Relaxed structures from a DFT study of the etch step (*CH2)SiF2(CH3) + HF(g) + NH3(g) → *CH3 + NH3(g) + SiF3(CH3)(g) (HF breaking the last Si-C back bond, with NH3 as the proton's relay) on α-cristobalite SiO2(101) with 4.9 single silanols per nm²

They can include metastable forms, forms that only their symmetry keeps from distorting, and reference structures, such as a clean host or a free molecule. Many lattices were held, and may come from another functional. Learned potentials proposed many of the starting structures, and made any amorphous part.

A slab (2 C, 3 F, 24 H, 1 N, 63 O and 33 Si atoms), relaxed in r2SCAN+rVV10 with the first 40 atoms held:
126
Lattice="12.8567 0 0 -2.0524 12.6918 0 0 0 27.5" pbc="T T F"
H 7.08 2.814 6
H 3.353 5.987 6
H -0.375 9.16 6
H 8.755 12.333 6
H 1.73 0.184 6.474
H 10.859 3.357 6.474
H 7.132 6.53 6.474
H 3.405 9.703 6.474
O 5.86 1.102 7.332
O 2.133 4.275 7.332
O 11.262 7.448 7.332
O 7.535 10.621 7.332
Si 6.589 2.542 7.355
Si 2.862 5.715 7.355
Si -0.866 8.888 7.355
Si 8.264 12.061 7.355
Si 2.254 0.295 7.843
O 9.267 0.518 7.773
Si 11.383 3.467 7.843
O 5.539 3.691 7.773
Si 7.656 6.64 7.843
O 1.812 6.864 7.773
Si 3.929 9.813 7.843
O 10.941 10.037 7.773
O 0 2.816 7.898
O 9.129 5.989 7.898
O 5.402 9.162 7.898
O 1.675 12.335 7.898
Si 5.232 0.017 8.345
O 2.383 1.84 8.29
Si 1.505 3.19 8.345
O 11.512 5.013 8.29
Si 10.634 6.363 8.345
O 7.785 8.186 8.29
Si 6.907 9.536 8.345
O 4.058 11.358 8.29
O 7.806 2.577 8.414
O 4.078 5.75 8.414
O 0.351 8.923 8.414
O 9.481 12.096 8.414
Si 9.112 1.723 8.848
Si 10.773 11.235 8.845
O 10.409 2.683 8.864
Si 5.379 4.891 8.855
O 6.68 5.849 8.865
Si 1.65 8.066 8.854
O 2.954 9.021 8.866
O -0.774 12.186 8.87
O 5.253 0.61 9.849
O 1.518 3.845 9.817
O 10.673 7.023 9.814
O 6.912 10.174 9.831
O 10.499 10.637 10.319
O 8.975 1.151 10.353
O 5.202 4.305 10.353
O 1.456 7.497 10.355
O 9.184 5.372 11.196
Si 9.985 6.778 11.244
Si 4.594 0.42 11.31
O 0.136 2.16 11.274
Si 0.884 3.599 11.274
O 5.451 8.56 11.293
Si 6.26 9.963 11.29
O 1.722 11.716 11.36
O 3.616 1.676 11.585
O -0.161 4.782 11.624
O 8.965 7.981 11.577
O 5.284 11.198 11.647
Si 11.04 10.817 11.829
Si 9.456 1.411 11.878
Si 5.687 4.542 11.883
Si 1.935 7.706 11.89
O -0.359 10.143 11.943
O 7.16 3.929 12.141
O 3.402 7.083 12.124
O 10.912 0.786 12.192
O 9.579 2.984 12.22
O 5.803 6.115 12.217
O -1.647 12.38 12.197
O 2.043 9.271 12.284
O 5.751 0.415 12.448
Si 12.484 1.09 12.385
O 2.065 3.657 12.372
Si 8.705 4.333 12.35
O 11.134 6.778 12.382
Si 4.943 7.473 12.391
O 7.435 9.964 12.405
Si 1.126 10.601 12.376
Si -0.395 5.93 12.746
Si 8.742 9.079 12.748
O 8.367 0.693 12.825
Si 3.377 2.775 12.757
O 0.88 6.917 12.835
O 10.019 10.072 12.842
Si 5.084 12.325 12.807
O 4.651 3.773 12.863
O 8.943 5.03 13.808
O -0.047 1.677 13.875
O 5.118 8.074 13.887
O 1.022 11.167 13.891
H 0.906 1.789 14.043
O 3.039 1.949 14.089
H 9.858 5.003 14.131
O -0.773 5.252 14.181
H 8.696 7.412 14.243
H 6.023 8.178 14.212
O 8.421 8.334 14.159
H 1.768 11.596 14.333
H -0.248 4.503 14.481
H 4.446 10.656 14.483
C 4.984 11.613 14.501
H 6.15 2.181 14.632
H 6.01 11.385 14.816
H 3.121 2.171 15.056
H -0.117 12.215 15.305
C 6.48 1.823 15.612
H 7.53 2.101 15.734
F 2.617 12.376 15.694
Si 6.249 0.011 15.765
H 0.591 0.213 15.946
N -0.491 12.673 16.138
H 2.292 1.104 16.437
H 5.893 2.337 16.378
F 2.857 2.012 16.579
H -0.47 11.996 16.893
F 4.634 12.225 17.218

A slab (1 C, 18 H, 63 O and 32 Si atoms), relaxed in r2SCAN+rVV10 with the first 40 atoms held:
114
Lattice="12.8567 0 0 -2.0524 12.6918 0 0 0 27.5" pbc="T T F"
H 7.08 2.814 6
H 3.353 5.987 6
H -0.375 9.16 6
H 8.755 12.333 6
H 1.73 0.184 6.474
H 10.859 3.357 6.474
H 7.132 6.53 6.474
H 3.405 9.703 6.474
O 5.86 1.102 7.332
O 2.133 4.275 7.332
O 11.262 7.448 7.332
O 7.535 10.621 7.332
Si 6.589 2.542 7.355
Si 2.862 5.715 7.355
Si -0.866 8.888 7.355
Si 8.264 12.061 7.355
Si 2.254 0.295 7.843
O 9.267 0.518 7.773
Si 11.383 3.467 7.843
O 5.539 3.691 7.773
Si 7.656 6.64 7.843
O 1.812 6.864 7.773
Si 3.929 9.813 7.843
O 10.941 10.037 7.773
O 0 2.816 7.898
O 9.129 5.989 7.898
O 5.402 9.162 7.898
O 1.675 12.335 7.898
Si 5.232 0.017 8.345
O 2.383 1.84 8.29
Si 1.505 3.19 8.345
O 11.512 5.013 8.29
Si 10.634 6.363 8.345
O 7.785 8.186 8.29
Si 6.907 9.536 8.345
O 4.058 11.358 8.29
O 7.806 2.577 8.414
O 4.078 5.75 8.414
O 0.351 8.923 8.414
O 9.481 12.096 8.414
Si 9.107 1.72 8.848
Si 5.379 4.892 8.85
O 10.409 2.676 8.864
O 6.68 5.849 8.866
Si 1.65 8.066 8.859
O 2.954 9.019 8.866
Si 10.775 11.239 8.851
O -0.772 12.188 8.868
O 5.264 0.63 9.838
O 1.546 3.816 9.832
O 10.675 7.015 9.818
O 6.907 10.171 9.83
O 8.917 1.146 10.342
O 5.199 4.293 10.341
O 10.522 10.68 10.344
O 1.453 7.506 10.363
O 0.13 2.098 11.225
O 9.221 5.33 11.197
Si 4.626 0.376 11.294
Si 0.889 3.529 11.272
Si 10.007 6.746 11.254
O 5.476 8.53 11.291
Si 6.267 9.944 11.294
O 1.774 11.659 11.293
O 3.591 1.586 11.609
O -0.146 4.717 11.622
O 8.983 7.94 11.605
O 5.275 11.159 11.666
Si 9.423 1.363 11.864
Si 5.704 4.522 11.863
Si 1.934 7.676 11.905
Si 11.06 10.826 11.862
O -0.327 10.179 11.962
O 10.888 0.715 12.076
O 7.174 3.905 12.112
O 3.412 7.062 12.106
O 9.579 2.931 12.23
O 5.808 6.087 12.218
Si 8.721 4.294 12.344
O 2.026 9.227 12.349
O -1.646 12.381 12.306
O 5.771 0.415 12.431
Si 12.429 1.073 12.357
O 2.043 3.529 12.411
O 11.169 6.737 12.379
Si 4.952 7.451 12.388
O 7.459 9.948 12.391
Si 1.18 10.6 12.375
Si 3.406 2.725 12.74
Si -0.379 5.861 12.748
O 8.372 0.634 12.838
O 4.66 3.737 12.83
O 0.9 6.844 12.836
Si 8.757 9.06 12.755
O 10.044 10.039 12.845
Si 5.07 12.281 12.837
O -0.254 1.787 13.819
O 8.94 4.99 13.805
O 5.117 8.038 13.888
O 1.281 11.22 13.871
H 1.103 12.159 13.994
H 9.848 4.961 14.142
H 0.601 1.664 14.248
O 3.178 1.972 14.179
O -0.748 5.143 14.167
H 6.019 8.168 14.21
O 8.408 8.337 14.171
H -0.428 4.241 14.29
H 8.718 7.431 14.292
H 4.06 10.831 14.529
C 4.893 11.538 14.501
H 5.805 11.005 14.783
H 3.823 2.145 14.869
H 4.711 12.312 15.252

A slab (1 C, 18 H, 63 O and 32 Si atoms), relaxed in r2SCAN+rVV10 with the first 40 atoms held:
114
Lattice="12.8567 0 0 -2.0524 12.6918 0 0 0 27.5" pbc="T T F"
H 7.08 2.814 6
H 3.353 5.987 6
H -0.375 9.16 6
H 8.755 12.333 6
H 1.73 0.184 6.474
H 10.859 3.357 6.474
H 7.132 6.53 6.474
H 3.405 9.703 6.474
O 5.86 1.102 7.332
O 2.133 4.275 7.332
O 11.262 7.448 7.332
O 7.535 10.621 7.332
Si 6.589 2.542 7.355
Si 2.862 5.715 7.355
Si -0.866 8.888 7.355
Si 8.264 12.061 7.355
Si 2.254 0.294 7.843
O 9.266 0.518 7.774
Si 11.383 3.467 7.843
O 5.539 3.691 7.774
Si 7.656 6.64 7.843
O 1.812 6.864 7.774
Si 3.929 9.813 7.843
O 10.942 10.037 7.774
O 0 2.816 7.898
O 9.129 5.989 7.898
O 5.402 9.162 7.898
O 1.675 12.335 7.898
Si 5.232 0.017 8.345
O 2.383 1.84 8.29
Si 1.505 3.19 8.345
O 11.512 5.013 8.29
Si 10.634 6.363 8.345
O 7.785 8.186 8.29
Si 6.907 9.536 8.345
O 4.058 11.358 8.29
O 7.806 2.577 8.414
O 4.078 5.75 8.414
O 0.351 8.923 8.414
O 9.48 12.096 8.414
Si 10.775 11.238 8.849
Si 9.109 1.721 8.851
O 10.409 2.678 8.864
Si 5.378 4.891 8.852
O 6.679 5.849 8.865
Si 1.65 8.066 8.855
O 2.954 9.02 8.868
O -0.772 12.187 8.869
O 5.259 0.624 9.842
O 1.541 3.835 9.822
O 10.673 7.017 9.817
O 6.908 10.166 9.832
O 5.192 4.297 10.344
O 10.53 10.664 10.339
O 8.941 1.153 10.352
O 1.442 7.502 10.357
O 0.137 2.125 11.228
O 9.191 5.354 11.195
Si 9.99 6.761 11.249
Si 4.622 0.4 11.304
Si 0.881 3.564 11.263
O 5.453 8.548 11.301
Si 6.258 9.954 11.294
O 1.761 11.684 11.319
O 3.603 1.618 11.615
O -0.167 4.747 11.601
O 8.975 7.966 11.587
O 5.279 11.184 11.649
Si 9.43 1.392 11.878
Si 5.679 4.527 11.873
Si 1.921 7.675 11.896
Si 11.047 10.838 11.86
O -0.341 10.182 12.003
O 10.897 0.766 12.13
O 7.153 3.917 12.123
O 3.395 7.064 12.105
O 9.565 2.964 12.232
O 5.793 6.098 12.214
Si 8.696 4.318 12.347
O 2.017 9.231 12.334
O -1.655 12.394 12.269
O 5.769 0.424 12.439
Si 12.452 1.101 12.371
O 2.04 3.605 12.392
O 11.146 6.752 12.383
Si 4.934 7.457 12.388
O 7.442 9.953 12.4
Si 1.172 10.607 12.367
Si 3.367 2.75 12.75
Si -0.399 5.876 12.741
O 8.371 0.657 12.84
O 4.632 3.754 12.838
O 0.877 6.866 12.836
Si 8.747 9.069 12.752
O 10.027 10.059 12.847
Si 5.077 12.299 12.829
O -0.163 1.792 13.83
O 8.92 5.026 13.803
O 1.291 11.33 13.829
O 5.086 8.041 13.892
H 0.753 1.777 14.146
H 9.826 4.98 14.143
O 3.017 2.037 14.176
O -0.761 5.156 14.158
H 8.688 7.404 14.246
H 5.985 8.17 14.222
O 8.421 8.328 14.164
H -0.406 4.271 14.307
H 3.442 1.189 14.35
H 4.156 10.743 14.476
C 4.923 11.522 14.481
H 1.087 10.791 14.599
H 5.871 11.056 14.768
H 4.667 12.263 15.244

A slab (1 C, 18 H, 63 O and 32 Si atoms), relaxed in r2SCAN+rVV10 with the first 40 atoms held:
114
Lattice="12.8567 0 0 -2.0524 12.6918 0 0 0 27.5" pbc="T T F"
H 7.08 2.814 6
H 3.353 5.987 6
H -0.375 9.16 6
H 8.755 12.333 6
H 1.73 0.184 6.474
H 10.859 3.357 6.474
H 7.132 6.53 6.474
H 3.405 9.703 6.474
O 5.86 1.102 7.332
O 2.133 4.275 7.332
O 11.262 7.448 7.332
O 7.535 10.621 7.332
Si 6.589 2.542 7.355
Si 2.862 5.715 7.355
Si -0.866 8.888 7.355
Si 8.264 12.061 7.355
Si 2.254 0.295 7.843
O 9.267 0.518 7.773
Si 11.383 3.467 7.843
O 5.539 3.691 7.773
Si 7.656 6.64 7.843
O 1.812 6.864 7.773
Si 3.929 9.813 7.843
O 10.941 10.037 7.773
O 0 2.816 7.898
O 9.129 5.989 7.898
O 5.402 9.162 7.898
O 1.675 12.335 7.898
Si 5.232 0.017 8.345
O 2.383 1.84 8.29
Si 1.505 3.19 8.345
O 11.512 5.013 8.29
Si 10.634 6.363 8.345
O 7.785 8.186 8.29
Si 6.907 9.536 8.345
O 4.058 11.358 8.29
O 7.806 2.577 8.414
O 4.078 5.75 8.414
O 0.351 8.923 8.414
O 9.481 12.096 8.414
Si 10.776 11.238 8.849
Si 9.108 1.721 8.85
O 10.409 2.678 8.864
Si 5.379 4.891 8.853
O 6.68 5.849 8.865
Si 1.65 8.066 8.855
O 2.954 9.02 8.868
O -0.772 12.187 8.869
O 5.263 0.627 9.839
O 1.539 3.833 9.823
O 10.673 7.015 9.818
O 6.904 10.166 9.833
O 8.938 1.152 10.35
O 5.191 4.297 10.344
O 10.529 10.664 10.338
O 1.445 7.508 10.36
O 0.13 2.126 11.228
O 9.187 5.351 11.194
Si 9.987 6.758 11.248
Si 4.619 0.396 11.296
Si 0.88 3.562 11.265
O 5.456 8.539 11.299
Si 6.255 9.95 11.295
O 1.762 11.678 11.302
O 3.594 1.609 11.603
O -0.163 4.748 11.603
O 8.973 7.964 11.585
O 5.271 11.175 11.656
Si 9.426 1.389 11.877
Si 5.674 4.52 11.876
Si 1.919 7.68 11.901
Si 11.044 10.838 11.86
O -0.345 10.183 12.005
O 10.893 0.762 12.131
O 7.149 3.914 12.125
O 3.392 7.069 12.118
O 9.56 2.961 12.233
O 5.784 6.089 12.225
Si 8.692 4.316 12.347
O 2.013 9.236 12.343
O -1.659 12.394 12.27
O 5.763 0.423 12.434
Si 12.446 1.101 12.371
O 2.039 3.596 12.395
O 11.141 6.749 12.383
Si 4.935 7.455 12.393
O 7.44 9.951 12.4
Si 1.17 10.612 12.361
Si 3.364 2.734 12.746
Si -0.401 5.877 12.742
O 8.366 0.652 12.836
O 4.63 3.736 12.836
O 0.871 6.871 12.837
Si 8.744 9.067 12.75
O 10.024 10.058 12.846
Si 5.069 12.297 12.828
O -0.169 1.792 13.831
O 8.918 5.025 13.802
O 1.287 11.358 13.813
O 5.098 8.047 13.893
H 0.746 1.777 14.148
H 9.826 4.983 14.139
O 3.021 2.005 14.166
O -0.763 5.157 14.16
H 8.684 7.399 14.242
H 5.999 8.172 14.217
O 8.418 8.324 14.161
H 3.405 1.13 14.3
H -0.411 4.271 14.305
H 4.122 10.779 14.495
C 4.907 11.54 14.488
H 1.073 10.837 14.591
H 5.844 11.059 14.78
H 4.667 12.299 15.238
